Sr2LiAgIn4Pb2 (Amm2)

Sr2LiAgIn4Pb2 was derived from SrAgIn2Sn (I4mm; itself a constructed crystal) by making a 1 + 1 superlattice of Ag and Li (110) planes, then replacing Sn by Pb.

We optimised the atoms and lattice with plane-wave r2SCAN in our DFT code, keeping the symmetry. For comparison we relaxed it with the hybrid HSE06 (our DFT code), PBEsol (our DFT code) and the machine-learned potential PET-OMat-S.

Computing times, on virtual CPUs of a shared AMD EPYC server
Method | k-points | One run
r2SCAN (our DFT code) | 5×6×6 | 2.3 min on 1 CPU
r2SCAN (VASP) | 5×6×6 | not given
PBEsol (our DFT code) | 5×6×6 | 94 s on 1 CPU
TM (VASP) | 5×6×6 | not given
r2SCAN+SOC (our DFT code) | 5×6×6 | 2.5 min on 2 CPUs
HSE06 (our DFT code) | 5×6×6 | 72 s on 8 CPUs
HSE03 (our DFT code) | 5×6×6 | 69 s on 8 CPUs
PET-OMat-S | n/a | under 1 s on 1 CPU
One run is the wall time to compute the 10-atom cell from scratch, at fixed geometry with those k-points, plus any analysis of its bands, orbitals and charges, which differs between methods.

HSE06 tends to make a metal's bands too wide and its moments too large, so a GGA is often nearer to measurement. The density of states is a broadened average over interpolated bands, and can be 20% or more from the value at the Fermi level itself.

The crystal is orthorhombic (Amm2). Its primitive cell in POSCAR format:
Sr2LiAgIn4Pb2
1.0
0 0 -6.6379
3.0766 -5.8423 0
-7.1158 -0.016 0
Sr Li Ag In Pb
2 1 1 4 2
Direct
0 0.001 0.0019
0.5 0.4972 0.9945
0 0.6113 0.2226
0.5 0.1163 0.2326
0.7564 0.9832 0.4715
0.2436 0.4883 0.4715
0.7564 0.4883 0.4715
0.2436 0.9832 0.4715
0 0.3978 0.7955
0.5 0.8933 0.7867

At 0 K, PET-OMat-S finds no imaginary vibration in a supercell of 80 atoms.

Method | Formation energy (eV/atom) | Volume per atom (Å³) | Bulk modulus (GPa) | Density of states at E_F (states/eV per atom)
r2SCAN | −0.420 | 27.63 | n/a | 0.18
HSE06 | −0.374 | 27.86 | n/a | 0.15
PBEsol | −0.342 | 26.81 | n/a | 0.21
PET-OMat-S | −0.327 | 28.50 | 33 | n/a

It has no band gap in r2SCAN. It has none in HSE06 or HSE03 either.